Relaxed structures from a DFT study of these cases:
- tricarbonyl(trimethylenemethane)ruthenium adsorbed on a full inhibitor layer of 3-hexyne (bound by hexyne + H* → C6H11*; 2.8 per nm²) on Cu2O(100) with 5.6 bridging OH per nm² (a model of copper's native oxide)
- the reaction Ru(tmm)(CO)3 → Ru(tmm)(CO)2* + CO (Ru(tmm)(CO)3 = tricarbonyl(trimethylenemethane)ruthenium) at a full inhibitor layer of 3-hexyne (bound by hexyne + H* → C6H11*; 2.8 per nm²) on Cu2O(100) with 5.6 bridging OH per nm² (a model of copper's native oxide)
- the reaction O-H* + Ru(tmm)(CO)3 → O-Ru(CO)3(tmm·H)* (Ru(tmm)(CO)3 = tricarbonyl(trimethylenemethane)ruthenium) at a full inhibitor layer of 3-hexyne (bound by hexyne + H* → C6H11*; 2.8 per nm²) on Cu2O(100) with 5.6 bridging OH per nm² (a model of copper's native oxide)
- tricarbonyl(trimethylenemethane)ruthenium adsorbed on a full inhibitor layer of 3-hexyne (bound by hexyne + H* → C6H11*; 2.8 per nm²), less one molecule per cell, on Cu2O(100) with 5.6 bridging OH per nm² (a model of copper's native oxide)
- the reaction O-H* + Ru(tmm)(CO)3 → O-Ru(CO)3(tmm·H)* (Ru(tmm)(CO)3 = tricarbonyl(trimethylenemethane)ruthenium) at a full inhibitor layer of 3-hexyne (bound by hexyne + H* → C6H11*; 2.8 per nm²), less one molecule per cell, on Cu2O(100) with 5.6 bridging OH per nm² (a model of copper's native oxide)
- the reaction Ru(tmm)(CO)3 → Ru(tmm)(CO)2* + CO (Ru(tmm)(CO)3 = tricarbonyl(trimethylenemethane)ruthenium) at a full inhibitor layer of 3-hexyne (bound by hexyne + H* → C6H11*; 2.8 per nm²), less one molecule per cell, on Cu2O(100) with 5.6 bridging OH per nm² (a model of copper's native oxide)

They can include metastable forms and reference structures, such as a clean host or a free molecule. Learned potentials proposed many of the starting structures, and made any amorphous part.

A slab (C31Cu64H62O43Ru), relaxed in r2SCAN+rVV10 with the first 56 atoms held:
201
Lattice="11.9648 0 0 0 11.9648 0 0 0 30" pbc="T T F"
H 2.984 0.804 6.008
H 8.967 0.816 6.012
H 5.975 3.802 6.002
H 11.955 3.81 6.005
H 2.991 6.791 6.003
H 8.97 6.787 6
H 5.982 9.79 6.003
H 11.963 9.783 6.015
O 5.976 2.989 6.521
O 11.957 2.994 6.521
O 2.989 5.976 6.522
O 8.971 5.975 6.521
O 5.98 8.975 6.521
O 11.962 8.967 6.53
O 2.984 11.954 6.526
O 8.966 11.963 6.525
Cu 1.565 0.014 7.71
Cu 4.402 0.014 7.711
Cu 7.549 0.019 7.712
Cu 10.384 0.017 7.71
Cu 1.411 3.013 7.706
Cu 4.558 3.011 7.706
Cu 7.394 3.013 7.707
Cu 10.54 3.014 7.707
Cu 1.57 6.001 7.707
Cu 4.406 5.999 7.709
Cu 7.552 5.999 7.706
Cu 10.388 6.001 7.708
Cu 1.416 8.988 7.714
Cu 4.563 8.997 7.707
Cu 7.397 8.995 7.708
Cu 10.542 8.988 7.713
O 5.975 0.001 8.656
O 2.984 2.989 8.651
O 8.967 2.991 8.653
O 5.98 5.982 8.652
O 11.962 5.983 8.652
O 2.992 8.972 8.655
O 8.968 8.971 8.656
O 11.957 11.963 8.655
Cu 2.983 1.487 9.713
Cu 5.978 1.505 9.71
Cu 8.969 1.488 9.714
Cu 11.959 1.503 9.708
Cu 2.985 4.491 9.708
Cu 5.98 4.481 9.716
Cu 8.97 4.493 9.71
Cu 11.96 4.482 9.714
Cu 2.989 7.469 9.715
Cu 5.978 7.486 9.708
Cu 8.969 7.469 9.718
Cu 11.961 7.485 9.71
Cu 2.986 10.476 9.71
Cu 5.977 10.463 9.717
Cu 8.969 10.476 9.71
Cu 11.958 10.46 9.715
O 2.969 0 10.807
O 0.09 2.991 10.774
O 5.896 2.992 10.781
O 2.908 5.981 10.78
O 9.029 5.979 10.794
O 0.028 8.966 10.807
O 5.969 8.967 10.8
O 8.969 11.958 10.778
Cu 4.483 0.004 11.842
Cu 7.445 2.974 11.771
Cu 10.518 2.955 11.766
Cu 7.5 5.944 11.817
Cu 4.412 5.979 11.817
Cu 7.452 11.948 11.808
Cu 10.458 11.89 11.845
Cu 4.453 2.927 11.922
Cu 1.539 2.989 11.901
Cu 1.475 5.978 11.92
Cu 10.495 5.979 11.91
Cu 7.494 8.92 11.852
Cu 10.53 8.902 11.933
Cu 1.479 9.082 11.945
Cu 4.472 9.061 11.89
Cu 1.478 11.96 11.878
O 8.989 2.934 12.762
O 5.945 5.932 12.804
O 5.98 0.027 12.897
O 8.989 8.831 12.945
O 11.939 11.862 12.923
O 2.989 2.952 13.031
O 0.008 5.982 13.013
O 2.989 9.23 12.993
Cu 8.889 1.379 13.748
Cu 9.002 4.514 13.706
Cu 11.655 1.487 13.822
Cu 6.203 1.626 13.794
Cu 6.022 4.378 13.777
Cu 3.065 4.603 13.838
Cu 6.037 7.495 13.755
Cu 2.971 7.595 13.827
Cu 6.097 10.359 13.77
Cu 8.861 10.429 13.841
Cu 11.733 4.369 13.868
Cu 8.788 7.3 13.948
Cu 0.093 7.584 13.928
Cu 11.946 10.327 13.927
Cu 2.304 1.609 14.085
Cu 3.57 10.527 14.223
O 3.044 6.107 14.941
O 6.213 8.903 14.931
O 8.632 11.925 14.905
H 4.294 0.77 15.005
O 11.363 2.923 14.958
O 6.137 3.012 15.016
O 8.851 5.807 15.05
O 0.171 8.964 15.185
O 1.809 0.46 15.466
H 6.969 3.166 15.499
H 5.46 8.874 15.539
C 4.113 11.834 15.612
H 9.258 11.93 15.637
H 11.932 2.859 15.734
H 2.108 3.833 16.015
H 0.637 6.275 15.958
H 6.545 6.649 16.048
H 6.201 11.519 15.971
C 2.76 11.731 16.015
H 4.594 4.333 16.141
H 10.828 6.231 16.105
H 10.889 10.938 16.146
H 9.289 3.582 16.201
C 8.235 5.384 16.189
C 3.546 6.179 16.204
H 3.326 8.245 16.291
C 11.508 8.981 16.397
H 8.539 8.128 16.512
C 11.76 6.417 16.642
C 5.271 11.547 16.551
C 8.519 4.169 16.702
C 3.874 4.843 16.796
C 7.292 6.363 16.801
C 3.679 7.363 16.831
H 1.651 10.102 16.788
C 10.856 10.078 16.819
C 2.639 3.959 16.967
H 5.183 10.558 17.014
H 5.472 1.646 17.161
C 2.338 10.861 17.169
H 2.917 2.963 17.32
C 7.999 7.616 17.313
C 11.788 7.8 17.283
H 11.849 5.651 17.418
H 8.352 11.142 17.47
C 5.395 0.66 17.628
H 6.753 5.876 17.615
H 3.206 10.346 17.583
H 1.94 4.407 17.677
H 0.824 7.958 17.707
H 7.278 8.326 17.725
H 9.61 0.378 17.81
H 4.36 4.975 17.765
H 0.706 0.132 17.855
O 11.629 2.526 17.881
H 8.072 2.526 17.969
C 7.918 3.61 17.964
H 6.83 3.75 17.972
H 8.717 7.353 18.094
H 11.097 7.833 18.125
C 9.174 11.394 18.145
H 6.283 0.506 18.246
C 4.188 7.564 18.229
C 10.227 10.289 18.165
H 4.521 0.666 18.284
H 4.718 8.523 18.283
C 1.625 11.668 18.252
H 4.937 6.806 18.473
H 9.764 9.365 18.52
H 2.248 0.519 18.627
C 0.046 2.847 18.912
H 10.992 10.546 18.911
H 1.371 11.021 19.095
H 8.754 11.562 19.139
C 8.502 4.203 19.249
H 2.381 8.352 19.16
H 9.584 4.066 19.283
H 8.307 5.275 19.308
H 2.547 6.601 19.267
C 3.1 7.543 19.306
H 8.07 3.73 20.136
O 3.595 3.636 20.154
C 2.468 3.531 20.322
H 3.529 7.649 20.306
O 11.773 6.272 20.51
C 0.126 5.174 20.555
Ru 0.597 3.32 20.675
H 0.137 0.515 20.881
H 10.108 1.939 21.111
C 0.687 1.23 21.479
C 10.7 2.625 21.704
H 1.677 0.926 21.795
H 10.154 3.421 22.195
C 11.924 2.163 22.282
C 0.752 3.176 22.908
H 1.742 2.917 23.261
H 0.252 3.978 23.434

A slab (C31Cu64H62O43Ru), relaxed in r2SCAN+rVV10 with the first 56 atoms held:
201
Lattice="11.9648 0 0 0 11.9648 0 0 0 30" pbc="T T F"
H 2.984 0.804 6.008
H 8.967 0.816 6.012
H 5.975 3.802 6.002
H 11.955 3.81 6.005
H 2.991 6.791 6.003
H 8.97 6.787 6
H 5.982 9.79 6.003
H 11.963 9.783 6.015
O 5.976 2.989 6.521
O 11.957 2.994 6.521
O 2.989 5.976 6.522
O 8.971 5.975 6.521
O 5.98 8.975 6.521
O 11.962 8.967 6.53
O 2.984 11.954 6.526
O 8.966 11.963 6.525
Cu 1.565 0.014 7.71
Cu 4.402 0.014 7.711
Cu 7.549 0.019 7.712
Cu 10.384 0.017 7.71
Cu 1.411 3.013 7.706
Cu 4.558 3.011 7.706
Cu 7.394 3.013 7.707
Cu 10.54 3.014 7.707
Cu 1.57 6.001 7.707
Cu 4.406 5.999 7.709
Cu 7.552 5.999 7.706
Cu 10.388 6.001 7.708
Cu 1.416 8.988 7.714
Cu 4.563 8.997 7.707
Cu 7.397 8.995 7.708
Cu 10.542 8.988 7.713
O 5.975 0.001 8.656
O 2.984 2.989 8.651
O 8.967 2.991 8.653
O 5.98 5.982 8.652
O 11.962 5.983 8.652
O 2.992 8.972 8.655
O 8.968 8.971 8.656
O 11.957 11.963 8.655
Cu 2.983 1.487 9.713
Cu 5.978 1.505 9.71
Cu 8.969 1.488 9.714
Cu 11.959 1.503 9.708
Cu 2.985 4.491 9.708
Cu 5.98 4.481 9.716
Cu 8.97 4.493 9.71
Cu 11.96 4.482 9.714
Cu 2.989 7.469 9.715
Cu 5.978 7.486 9.708
Cu 8.969 7.469 9.718
Cu 11.961 7.485 9.71
Cu 2.986 10.476 9.71
Cu 5.977 10.463 9.717
Cu 8.969 10.476 9.71
Cu 11.958 10.46 9.715
O 0.076 2.992 10.774
O 5.895 2.994 10.78
O 2.924 5.979 10.782
O 9.003 5.979 10.797
O 0.064 8.967 10.808
O 5.952 8.968 10.801
O 2.955 11.962 10.805
O 8.98 11.958 10.774
Cu 4.471 0.006 11.836
Cu 7.44 2.989 11.774
Cu 10.504 2.964 11.764
Cu 4.414 5.991 11.84
Cu 7.478 5.961 11.831
Cu 7.49 8.927 11.835
Cu 10.465 11.884 11.843
Cu 7.457 11.963 11.791
Cu 4.449 2.911 11.915
Cu 1.526 2.965 11.899
Cu 1.48 5.979 11.909
Cu 10.481 5.988 11.898
Cu 10.556 8.902 11.919
Cu 4.474 9.048 11.916
Cu 1.466 11.945 11.879
Cu 1.504 9.064 11.968
O 8.98 2.951 12.77
O 5.937 5.981 12.846
O 5.981 0.06 12.868
O 9.001 8.832 12.911
O 11.933 11.851 12.934
O 2.981 2.886 13.018
O 0.004 6.003 12.989
O 3.004 9.179 13.038
Cu 8.895 1.386 13.742
Cu 9.001 4.54 13.701
Cu 6.123 10.399 13.748
Cu 11.651 1.49 13.811
Cu 6.203 1.647 13.783
Cu 6.01 4.408 13.789
Cu 11.734 4.389 13.843
Cu 3.042 4.537 13.819
Cu 6.04 7.546 13.799
Cu 8.895 10.432 13.809
Cu 8.795 7.309 13.925
Cu 2.991 7.542 13.868
Cu 0.078 7.588 13.934
Cu 11.941 10.324 13.951
Cu 2.291 1.53 14.058
Cu 3.612 10.504 14.224
O 11.35 2.941 14.927
O 3.013 6.021 14.938
O 8.672 11.917 14.891
H 4.285 0.799 14.996
O 6.138 3.027 15.009
O 6.151 8.978 14.957
O 8.854 5.833 15.051
O 0.143 8.956 15.206
O 1.811 0.349 15.421
H 6.999 8.97 15.42
H 6.969 3.18 15.492
C 4.144 11.847 15.59
H 9.317 11.922 15.607
H 11.903 2.877 15.715
H 6.241 11.632 15.938
H 1.896 3.813 15.974
H 10.856 6.227 16.038
H 0.671 6.289 15.972
H 6.539 6.669 16.037
C 2.795 11.653 15.966
H 4.422 4.123 16.113
H 9.292 3.604 16.189
C 8.231 5.401 16.183
C 3.499 6.029 16.218
H 10.897 10.94 16.177
H 3.491 8.102 16.308
C 11.484 8.972 16.418
C 5.312 11.584 16.52
C 11.762 6.409 16.62
H 8.609 8.092 16.585
C 8.517 4.184 16.691
H 1.741 9.967 16.689
C 3.73 4.659 16.777
C 7.277 6.371 16.794
C 10.843 10.076 16.844
C 2.444 3.845 16.924
C 3.706 7.188 16.862
H 5.276 10.571 16.93
C 2.409 10.731 17.092
H 5.396 1.67 17.208
H 2.662 2.814 17.212
C 7.98 7.612 17.344
C 11.748 7.777 17.292
H 11.821 5.626 17.382
H 8.242 10.87 17.435
H 3.297 10.226 17.475
C 5.382 0.663 17.635
H 6.72 5.877 17.591
H 1.785 4.293 17.671
H 4.223 4.734 17.749
H 7.254 8.344 17.704
H 9.313 0.27 17.77
O 11.447 2.261 17.807
H 0.762 7.938 17.76
H 0.778 11.937 17.824
H 8.065 2.527 17.935
C 7.909 3.611 17.942
H 6.821 3.748 17.944
H 11.023 7.779 18.107
C 9.009 11.242 18.119
H 6.284 0.539 18.24
H 8.637 7.344 18.175
C 10.205 10.293 18.182
C 1.689 11.483 18.209
H 4.517 0.592 18.3
C 4.198 7.349 18.268
H 4.863 8.221 18.308
H 2.314 0.308 18.633
H 4.81 6.493 18.563
H 9.885 9.342 18.612
C 11.874 2.556 18.829
H 10.937 10.707 18.891
H 1.419 10.796 19.015
H 2.483 8.416 19.084
H 8.552 11.37 19.103
C 8.486 4.189 19.236
H 9.571 4.073 19.262
H 8.269 5.257 19.316
H 2.411 6.668 19.291
C 3.083 7.53 19.302
O 3.515 3.203 20.011
H 8.068 3.691 20.115
C 2.389 3.14 20.204
H 3.49 7.637 20.311
C 0.099 4.855 20.495
O 11.781 5.963 20.466
Ru 0.517 2.988 20.583
H 11.946 0.194 20.753
H 9.995 1.67 21.029
C 0.558 0.884 21.357
C 10.613 2.33 21.626
H 1.542 0.547 21.656
H 10.095 3.132 22.138
C 11.83 1.825 22.181
C 0.693 2.805 22.814
H 1.678 2.513 23.156
H 0.219 3.613 23.358

A slab (C31Cu64H62O43Ru), relaxed in r2SCAN+rVV10 with the first 56 atoms held:
201
Lattice="11.9648 0 0 0 11.9648 0 0 0 30" pbc="T T F"
H 2.984 0.804 6.008
H 8.967 0.816 6.012
H 5.975 3.802 6.002
H 11.955 3.81 6.005
H 2.991 6.791 6.003
H 8.97 6.787 6
H 5.982 9.79 6.003
H 11.963 9.783 6.015
O 5.976 2.989 6.521
O 11.957 2.994 6.521
O 2.989 5.976 6.522
O 8.971 5.975 6.521
O 5.98 8.975 6.521
O 11.962 8.967 6.53
O 2.984 11.954 6.526
O 8.966 11.963 6.525
Cu 1.565 0.014 7.71
Cu 4.402 0.014 7.711
Cu 7.549 0.019 7.712
Cu 10.384 0.017 7.71
Cu 1.411 3.013 7.706
Cu 4.558 3.011 7.706
Cu 7.394 3.013 7.707
Cu 10.54 3.014 7.707
Cu 1.57 6.001 7.707
Cu 4.406 5.999 7.709
Cu 7.552 5.999 7.706
Cu 10.388 6.001 7.708
Cu 1.416 8.988 7.714
Cu 4.563 8.997 7.707
Cu 7.397 8.995 7.708
Cu 10.542 8.988 7.713
O 5.975 0.001 8.656
O 2.984 2.989 8.651
O 8.967 2.991 8.653
O 5.98 5.982 8.652
O 11.962 5.983 8.652
O 2.992 8.972 8.655
O 8.968 8.971 8.656
O 11.957 11.963 8.655
Cu 2.983 1.487 9.713
Cu 5.978 1.505 9.71
Cu 8.969 1.488 9.714
Cu 11.959 1.503 9.708
Cu 2.985 4.491 9.708
Cu 5.98 4.481 9.716
Cu 8.97 4.493 9.71
Cu 11.96 4.482 9.714
Cu 2.989 7.469 9.715
Cu 5.978 7.486 9.708
Cu 8.969 7.469 9.718
Cu 11.961 7.485 9.71
Cu 2.986 10.476 9.71
Cu 5.977 10.463 9.717
Cu 8.969 10.476 9.71
Cu 11.958 10.46 9.715
O 2.967 0 10.807
O 0.088 2.991 10.774
O 5.901 2.992 10.781
O 2.91 5.981 10.78
O 9.028 5.979 10.794
O 0.032 8.967 10.807
O 5.965 8.967 10.8
O 8.969 11.958 10.777
Cu 4.481 0.005 11.842
Cu 7.448 2.976 11.772
Cu 10.518 2.959 11.768
Cu 7.499 5.945 11.818
Cu 4.413 5.978 11.817
Cu 7.492 8.918 11.848
Cu 7.45 11.949 11.805
Cu 10.457 11.889 11.843
Cu 4.456 2.925 11.92
Cu 1.539 2.986 11.898
Cu 1.475 5.979 11.92
Cu 10.494 5.979 11.91
Cu 10.532 8.9 11.93
Cu 1.48 9.082 11.949
Cu 4.471 9.061 11.893
Cu 1.474 11.959 11.877
O 8.991 2.94 12.767
O 5.944 5.936 12.806
O 5.979 0.03 12.894
O 8.989 8.823 12.938
O 11.936 11.861 12.924
O 2.99 2.945 13.027
O 0.008 5.985 13.011
O 2.989 9.227 12.998
Cu 8.893 1.381 13.745
Cu 9.007 4.52 13.711
Cu 11.655 1.487 13.821
Cu 6.207 1.628 13.793
Cu 6.027 4.381 13.778
Cu 3.064 4.596 13.833
Cu 6.039 7.498 13.757
Cu 2.974 7.592 13.829
Cu 6.1 10.362 13.768
Cu 8.862 10.422 13.833
Cu 11.738 4.372 13.867
Cu 0.088 7.587 13.929
Cu 11.942 10.328 13.931
Cu 8.79 7.299 13.95
Cu 2.306 1.596 14.076
Cu 3.578 10.523 14.226
O 3.047 6.098 14.936
O 6.219 8.908 14.931
O 8.629 11.92 14.892
H 4.296 0.77 15.005
O 11.368 2.925 14.956
O 6.146 3.014 15.015
O 8.858 5.81 15.058
O 0.166 8.964 15.188
O 1.811 0.442 15.453
H 6.978 3.168 15.497
H 5.467 8.883 15.54
C 4.119 11.834 15.613
H 9.243 11.92 15.634
H 11.937 2.86 15.733
H 2.1 3.82 16.002
H 0.656 6.283 15.952
H 6.548 6.65 16.046
H 6.207 11.529 15.976
C 2.764 11.719 16.008
H 4.585 4.314 16.135
H 10.846 6.224 16.08
H 10.879 10.933 16.148
H 9.295 3.586 16.211
C 8.238 5.386 16.195
C 3.544 6.164 16.203
H 3.329 8.23 16.294
C 11.499 8.976 16.399
H 8.54 8.127 16.528
C 11.771 6.413 16.628
C 5.276 11.554 16.554
C 8.522 4.171 16.709
C 3.867 4.824 16.79
C 7.29 6.363 16.803
C 3.677 7.346 16.834
H 1.655 10.087 16.774
C 10.845 10.072 16.821
C 2.627 3.944 16.956
H 5.191 10.566 17.02
H 5.464 1.655 17.161
C 2.342 10.845 17.158
H 2.901 2.947 17.311
C 7.992 7.615 17.323
C 11.781 7.792 17.279
H 11.857 5.642 17.4
H 8.273 10.963 17.427
C 5.393 0.67 17.629
H 6.745 5.874 17.612
H 3.209 10.329 17.571
H 1.927 4.395 17.663
H 0.809 7.954 17.717
H 7.269 8.325 17.729
H 0.716 0.125 17.842
H 9.42 0.307 17.763
H 4.351 4.951 17.759
O 11.617 2.507 17.885
H 8.065 2.527 17.971
C 7.915 3.611 17.968
H 6.827 3.754 17.971
H 8.703 7.351 18.111
H 11.08 7.811 18.115
C 9.062 11.294 18.108
H 6.281 0.522 18.248
C 4.181 7.544 18.233
C 10.205 10.284 18.16
C 1.628 11.65 18.243
H 4.518 0.672 18.285
H 4.738 8.488 18.284
H 4.904 6.766 18.491
H 2.256 0.492 18.628
H 9.825 9.339 18.556
C 0.042 2.839 18.91
H 10.947 10.635 18.89
H 2.391 8.395 19.14
H 1.362 10.999 19.078
H 8.617 11.444 19.094
H 9.576 4.057 19.295
C 8.495 4.198 19.256
H 8.304 5.272 19.316
H 2.502 6.641 19.265
C 3.083 7.566 19.3
O 3.592 3.699 20.129
H 8.057 3.726 20.14
C 2.467 3.578 20.302
H 3.506 7.668 20.303
C 0.094 5.179 20.531
O 11.723 6.272 20.477
Ru 0.601 3.337 20.663
H 0.201 0.525 20.902
H 10.144 1.908 21.128
C 0.739 1.258 21.49
C 10.724 2.614 21.711
H 1.737 0.978 21.804
H 10.163 3.402 22.197
C 11.96 2.184 22.286
C 0.77 3.22 22.897
H 1.767 2.986 23.25
H 0.255 4.017 23.418

A slab (C24Cu64H56O40), relaxed in r2SCAN+rVV10 with the first 56 atoms held:
184
Lattice="11.9648 0 0 0 11.9648 0 0 0 27.5" pbc="T T F"
H 2.984 0.804 6.008
H 8.967 0.816 6.012
H 5.975 3.802 6.002
H 11.955 3.81 6.005
H 2.991 6.791 6.003
H 8.97 6.787 6
H 5.982 9.79 6.003
H 11.963 9.783 6.015
O 5.976 2.989 6.521
O 11.957 2.994 6.521
O 2.989 5.976 6.522
O 8.971 5.975 6.521
O 5.98 8.975 6.521
O 11.962 8.967 6.53
O 2.984 11.954 6.526
O 8.966 11.963 6.525
Cu 1.565 0.014 7.71
Cu 4.402 0.014 7.711
Cu 7.549 0.019 7.711
Cu 10.384 0.017 7.71
Cu 1.411 3.013 7.706
Cu 4.558 3.011 7.706
Cu 7.394 3.013 7.707
Cu 10.54 3.014 7.707
Cu 1.57 6.001 7.706
Cu 4.406 5.999 7.708
Cu 7.552 5.999 7.706
Cu 10.388 6.001 7.708
Cu 1.416 8.988 7.714
Cu 4.563 8.997 7.706
Cu 7.397 8.995 7.708
Cu 10.542 8.988 7.713
O 5.975 0.001 8.656
O 2.984 2.989 8.651
O 8.967 2.991 8.653
O 5.98 5.982 8.652
O 11.962 5.983 8.652
O 2.992 8.972 8.655
O 8.968 8.971 8.656
O 11.957 11.963 8.655
Cu 2.983 1.487 9.713
Cu 5.978 1.505 9.71
Cu 8.969 1.488 9.714
Cu 11.959 1.503 9.708
Cu 2.985 4.491 9.708
Cu 5.98 4.481 9.716
Cu 8.97 4.493 9.71
Cu 11.96 4.482 9.714
Cu 2.989 7.469 9.715
Cu 5.978 7.486 9.708
Cu 8.969 7.469 9.718
Cu 11.961 7.485 9.71
Cu 2.986 10.476 9.71
Cu 5.977 10.463 9.717
Cu 8.969 10.476 9.71
Cu 11.958 10.46 9.715
O 2.968 0.001 10.808
O 0.088 2.991 10.772
O 5.925 2.991 10.779
O 2.91 5.982 10.782
O 9.024 5.979 10.792
O 0.032 8.966 10.807
O 5.965 8.967 10.803
O 8.95 11.957 10.779
Cu 10.531 2.941 11.782
Cu 7.465 2.959 11.778
Cu 7.494 5.95 11.815
Cu 4.412 5.986 11.822
Cu 7.437 11.931 11.819
Cu 10.443 11.894 11.838
Cu 4.482 11.961 11.844
Cu 1.468 0.004 11.869
Cu 4.477 2.944 11.909
Cu 1.548 3.007 11.882
Cu 1.473 5.963 11.921
Cu 10.493 5.957 11.904
Cu 7.489 8.918 11.856
Cu 10.532 8.896 11.931
Cu 1.486 9.075 11.945
Cu 4.472 9.054 11.898
O 9.003 2.907 12.777
O 5.944 5.938 12.811
O 5.968 0.001 12.916
O 8.99 8.831 12.942
O 11.926 11.874 12.911
O 3.007 2.996 13.001
O 0.001 5.938 13.008
O 2.99 9.217 13.004
Cu 9.013 4.513 13.676
Cu 8.894 1.357 13.763
Cu 11.667 1.489 13.837
Cu 6.206 1.609 13.798
Cu 6.037 4.378 13.775
Cu 6.039 7.486 13.785
Cu 2.965 7.582 13.84
Cu 6.085 10.334 13.8
Cu 8.848 10.42 13.849
Cu 11.774 4.326 13.886
Cu 3.058 4.616 13.863
Cu 0.103 7.563 13.886
Cu 11.938 10.329 13.903
Cu 2.335 1.645 14.043
Cu 8.772 7.309 13.953
Cu 3.553 10.507 14.25
O 8.602 11.91 14.918
H 4.298 0.754 14.991
O 11.489 2.899 15.041
O 6.162 3.009 15.008
O 8.825 5.798 15.022
O 3.037 6.105 14.976
O 6.222 8.885 14.972
O 0.18 8.949 15.139
O 1.806 0.511 15.414
H 6.998 3.164 15.485
H 5.475 8.848 15.586
C 4.091 11.836 15.618
H 0.226 2.817 15.699
H 9.202 11.904 15.671
H 0.686 6.247 15.866
H 9.402 3.575 16.03
H 10.876 6.196 16.008
H 6.166 11.483 16.01
C 2.729 11.77 15.997
H 2.125 3.861 16.133
H 4.622 4.357 16.135
H 6.585 6.581 16.14
H 10.834 10.869 16.117
C 8.284 5.323 16.18
C 3.564 6.191 16.23
H 3.311 8.254 16.296
C 11.515 8.933 16.352
C 8.643 4.099 16.617
C 11.807 6.372 16.551
H 8.596 8.035 16.631
C 5.229 11.542 16.577
C 3.927 4.862 16.819
C 3.69 7.385 16.841
C 10.829 10.004 16.784
H 1.554 10.198 16.792
C 7.348 6.264 16.863
C 2.714 3.957 17.052
H 5.111 10.563 17.055
H 5.479 1.644 17.158
C 11.829 7.744 17.216
C 2.256 10.949 17.163
H 3.035 2.954 17.344
H 11.896 5.588 17.308
C 8.064 7.493 17.418
H 8.237 10.81 17.402
C 5.365 0.668 17.639
H 0.868 7.91 17.629
H 3.098 10.423 17.616
H 7.89 2.406 17.666
H 6.831 5.739 17.667
H 9.334 0.187 17.778
H 0.653 0.311 17.761
H 2.062 4.361 17.829
H 4.457 5.006 17.761
C 8.236 3.424 17.889
H 7.352 8.187 17.869
H 11.147 7.753 18.067
C 10.189 10.183 18.129
C 9.01 11.153 18.093
H 8.789 7.194 18.18
C 4.232 7.629 18.218
H 4.853 8.534 18.204
C 1.539 11.816 18.2
H 6.235 0.497 18.276
H 4.479 0.709 18.278
H 10.26 2.837 18.423
H 7.388 3.93 18.359
H 4.906 6.821 18.511
H 9.842 9.224 18.519
H 2.186 0.649 18.572
C 9.401 3.335 18.881
H 10.923 10.555 18.856
H 2.496 8.635 19.07
H 1.226 11.21 19.051
H 8.561 11.264 19.082
H 9.723 4.335 19.181
C 3.158 7.797 19.297
H 2.541 6.898 19.365
H 9.123 2.779 19.779
H 3.608 7.981 20.276
